Relaxed structures: I-42m NiSi3P4(102) on P3121 AlAsO4(01-12)

1 cell of NiSi3P4(102) on 1 of AlAsO4(01-12), with [010] along [2-1-10]; the film is strained by −3.3% and −3.8% in the plane and +3.1% along its normal. The learned potential PET-MAD placed the film on the substrate, for up to three pairs of terminations. DFT then relaxed up to 6 Å on each side of the interface, with the rest of the substrate held and the rest of the film rigid, and the same atoms of each slab alone.

The interface (18 Al, 18 As, 13 Ni, 72 O, 52 P and 39 Si atoms), relaxed in r2SCAN+rVV10:
212
Lattice="4.9585 0 0 0 14.1191 0 0 0 60.48" pbc="T T F"
O 3.459 9.316 7.885
O 2.095 3.025 8.351
O 4.76 0.698 8.79
O 4.281 5.431 8.779
O 1.508 7.55 8.803
As 3.171 4.163 9.186
As 2.613 8.801 9.158
Al 0.727 2.214 9.269
O 2.534 13.107 9.335
Al 0.78 6.212 9.642
O 0.008 12.183 9.647
As 4.095 13.603 9.742
O 4.285 3.105 9.887
O 1.953 4.907 10.049
O 1.782 10.094 9.976
Al 1.63 11.778 10.068
O 3.569 8.296 10.508
O 1.459 1.613 10.738
O 0.967 6.855 11.293
O 3.972 13.967 11.398
O 1.796 12.07 12.037
Al 3.614 8.933 12.121
O 4.242 5.036 12.206
As 1.125 1.987 12.336
O 4.547 10.475 12.445
Al 2.819 13.523 12.634
O 1.927 3.401 12.714
As 0.222 6.349 12.682
O 4.486 2.2 12.775
O 2.071 9.417 12.834
Al 3.6 3.691 13.072
O 4.238 7.649 13.138
As 1.114 10.758 13.063
O 1.722 0.654 13.154
O 1.236 5.972 13.976
O 3.72 13.052 14.05
O 1.241 11.162 14.694
O 3.716 4.123 14.768
O 1.759 2.447 15.605
O 4.201 9.442 15.59
Al 1.12 6.404 15.672
As 3.593 13.457 15.681
O 4.437 0.767 15.977
O 2.001 7.886 15.999
As 2.731 3.742 16.076
Al 0.239 10.801 16.076
O 4.437 6.716 16.176
O 2.001 13.716 16.154
Al 1.12 1.079 16.48
O 1.759 5.036 16.547
As 3.593 8.146 16.471
O 4.201 12.161 16.562
O 3.716 3.36 17.384
O 1.241 10.44 17.458
O 3.72 8.55 18.103
O 1.236 1.511 18.176
O 1.722 6.83 18.998
O 4.238 13.954 19.014
Al 3.6 3.792 19.081
As 1.114 10.845 19.09
O 4.48 5.274 19.407
O 1.958 12.274 19.385
As 0.252 1.13 19.485
Al 2.718 8.189 19.485
O 1.958 4.104 19.584
O 4.48 11.104 19.562
As 1.114 5.533 19.879
Al 3.6 12.586 19.889
O 4.238 2.424 19.955
O 1.722 9.549 19.971
O 1.236 0.748 20.793
O 3.72 7.828 20.866
O 1.241 5.938 21.511
O 3.716 13.018 21.585
O 1.708 11.353 22.33
Al 1.121 1.194 22.493
As 3.631 8.21 22.498
O 4.245 4.188 22.752
O 4.473 9.627 22.816
As 2.681 12.634 22.835
O 2.014 2.653 22.919
O 4.425 1.461 22.955
Al 0.327 5.574 22.978
O 2.051 8.489 22.978
Al 1.165 9.978 23.253
O 1.744 13.927 23.331
O 4.237 6.928 23.379
As 3.595 2.819 23.468
O 3.615 12.192 24.133
O 1.434 5.384 24.328
O 1.362 10.45 24.954
O 3.669 2.931 25.136
Al 3.292 12.63 25.808
O 4.698 8.62 25.916
As 1.408 5.597 25.99
O 1.362 1.435 26.206
As 0.328 10.166 26.225
O 4.203 14.049 26.181
O 1.639 12.835 26.301
O 2.282 6.968 26.443
Al 2.608 2.591 26.506
O 3.974 11.141 26.491
O 4.809 5.892 26.558
O 1.948 4.228 26.757
Al 3.921 7.373 26.845
As 0.75 0.031 27.005
O 1.199 10.226 27.728
O 3.314 2.091 28.035
P 3.908 8.572 28.967
P 4.284 1.746 29.226
Si 0.312 10.319 29.17
P 4.021 12.131 29.185
Ni 0.256 13.972 29.264
Si 0.588 3.548 29.351
P 3.828 5.034 29.375
Si 4.645 6.913 30.147
Ni 3.07 8.35 31.035
P 1.725 10.11 31.048
P 1.516 13.81 31.027
Si 2.911 1.436 31.096
Si 2.961 12.016 31.094
Si 2.768 4.896 31.307
P 1.588 6.809 31.282
P 1.464 3.126 31.39
P 4.08 1.442 33.029
P 4.04 8.532 32.974
Si 0.469 10.259 32.994
Si 0.436 13.774 33.047
P 4.117 4.91 33.115
Si 0.402 6.753 33.147
P 4.041 11.995 33.136
Ni 0.335 3.164 33.19
P 1.564 3.185 34.883
P 1.649 10.312 34.946
Si 2.909 1.415 34.966
Si 2.89 4.95 34.962
P 1.565 6.713 35.044
Si 2.908 8.483 34.961
Ni 2.925 12.007 34.964
P 1.653 13.704 34.979
Si 0.429 3.184 36.842
P 4.129 5.013 36.827
Ni 0.445 6.708 36.845
Si 0.429 10.235 36.847
P 4.043 12.005 36.764
Si 0.411 13.769 36.843
P 4.044 1.414 36.925
P 4.132 8.404 36.86
P 1.564 6.705 38.645
Ni 2.925 1.408 38.726
P 1.653 3.105 38.742
Si 2.909 4.935 38.728
Si 2.89 8.47 38.724
Si 2.908 12.003 38.723
P 1.649 13.832 38.708
P 1.565 10.234 38.806
P 4.043 1.406 40.526
Si 0.411 3.17 40.605
Si 0.429 6.704 40.604
P 4.129 8.533 40.589
Ni 0.445 10.228 40.607
P 4.132 11.924 40.623
Si 0.429 13.755 40.609
P 4.044 4.934 40.687
P 1.564 10.226 42.407
Si 2.908 1.404 42.485
P 1.649 3.234 42.47
Ni 2.925 4.928 42.488
P 1.653 6.625 42.504
Si 2.909 8.455 42.49
Si 2.89 11.99 42.486
P 1.565 13.754 42.568
P 4.043 4.926 44.289
P 4.132 1.325 44.385
Si 0.429 3.156 44.371
Si 0.411 6.69 44.367
P 4.044 8.454 44.449
Si 0.429 10.224 44.366
P 4.129 12.053 44.351
Ni 0.445 13.748 44.369
Si 2.89 1.391 46.248
Si 2.908 4.924 46.247
P 1.649 6.754 46.232
Ni 2.925 8.448 46.25
P 1.564 13.746 46.169
P 1.565 3.155 46.33
P 1.653 10.145 46.266
Si 2.909 11.976 46.252
Ni 0.351 3.158 48.029
P 4.119 1.412 48.13
Si 0.372 6.697 48.109
P 4.014 8.494 48.087
Si 0.47 13.716 48.122
P 4.069 4.877 48.153
Si 0.465 10.218 48.152
P 4.065 11.963 48.206
P 1.472 3.2 49.816
Si 2.806 1.444 50.011
P 1.716 10.356 50.02
P 1.684 13.608 50.017
Si 2.911 4.92 50.12
P 1.482 6.661 50.054
Si 2.905 8.403 50.128
Ni 3.236 12.003 50.266
Ni 4.748 6.656 51.311
Si 4.754 10.41 51.253
Si 4.756 13.57 51.251
P 3.928 1.402 51.916
Si 0.513 3.116 51.883
P 3.979 4.798 52.046
P 3.958 8.514 52.044
P 4.171 12.001 52.597

The strained slab of I-42m NiSi3P4(102) alone (13 Ni, 52 P and 39 Si atoms), relaxed in r2SCAN+rVV10:
104
Lattice="4.9585 0 0 0 14.1191 0 0 0 38.4" pbc="T T F"
P 4.051 8.48 7.231
P 4.093 1.612 7.725
P 3.834 11.957 7.713
P 4.058 4.981 7.958
Si 4.709 10.101 8.533
Si 4.772 6.986 8.601
Ni 4.616 13.806 8.555
Si 0.038 3.185 8.964
Ni 3.23 8.485 9.534
Si 3.066 1.144 9.639
Si 2.895 12.073 9.684
Si 2.858 4.987 9.82
P 1.679 6.909 9.824
P 1.683 10.109 9.787
P 1.426 13.752 9.756
P 1.886 3.048 10.056
Ni 0.351 3.16 11.547
P 4.037 8.507 11.588
P 4.072 1.409 11.675
P 4.136 4.933 11.697
Si 0.446 6.763 11.711
Si 0.44 10.239 11.667
P 3.991 11.955 11.731
Si 0.374 13.728 11.721
P 1.526 3.158 13.483
P 1.612 10.285 13.546
Si 2.871 1.388 13.566
Si 2.852 4.922 13.562
P 1.528 6.686 13.644
Si 2.871 8.456 13.561
Ni 2.887 11.98 13.563
P 1.615 13.677 13.579
Si 0.392 3.156 15.442
P 4.091 4.986 15.427
Ni 0.408 6.681 15.445
Si 0.392 10.208 15.447
P 4.006 11.978 15.364
Si 0.373 13.742 15.443
P 4.007 1.387 15.525
P 4.095 8.377 15.46
P 1.526 6.678 17.245
Ni 2.887 1.381 17.326
P 1.615 3.078 17.341
Si 2.871 4.908 17.328
Si 2.852 8.443 17.324
Si 2.871 11.976 17.323
P 1.612 13.805 17.308
P 1.528 10.207 17.406
P 4.006 1.379 19.126
Si 0.373 3.143 19.205
Si 0.392 6.676 19.204
P 4.091 8.506 19.189
Ni 0.408 10.201 19.207
P 4.095 11.897 19.222
Si 0.392 13.728 19.209
P 4.007 4.907 19.287
P 1.526 10.198 21.007
Si 2.871 1.377 21.085
P 1.612 3.206 21.07
Ni 2.887 4.901 21.088
P 1.615 6.598 21.103
Si 2.871 8.428 21.09
Si 2.852 11.963 21.086
P 1.528 13.727 21.168
P 4.006 4.899 22.888
P 4.095 1.298 22.984
Si 0.392 3.129 22.971
Si 0.373 6.663 22.967
P 4.007 8.427 23.049
Si 0.392 10.197 22.966
P 4.091 12.026 22.951
Ni 0.408 13.721 22.969
Si 2.852 1.364 24.848
Si 2.871 4.897 24.847
P 1.612 6.726 24.832
Ni 2.887 8.421 24.85
P 1.526 13.718 24.769
P 1.528 3.128 24.93
P 1.615 10.118 24.865
Si 2.871 11.948 24.852
Ni 0.314 3.131 26.629
P 4.082 1.385 26.729
Si 0.334 6.67 26.709
P 3.976 8.467 26.687
Si 0.433 13.689 26.722
P 4.032 4.849 26.753
Si 0.428 10.191 26.752
P 4.028 11.936 26.806
P 1.435 3.173 28.415
Si 2.769 1.417 28.611
P 1.679 10.329 28.619
P 1.646 13.581 28.617
Si 2.873 4.893 28.719
P 1.445 6.634 28.654
Si 2.868 8.376 28.728
Ni 3.198 11.976 28.866
Ni 4.71 6.629 29.911
Si 4.716 10.382 29.853
Si 4.719 13.543 29.851
P 3.891 1.375 30.515
Si 0.476 3.089 30.483
P 3.941 4.771 30.646
P 3.921 8.487 30.644
P 4.133 11.974 31.197
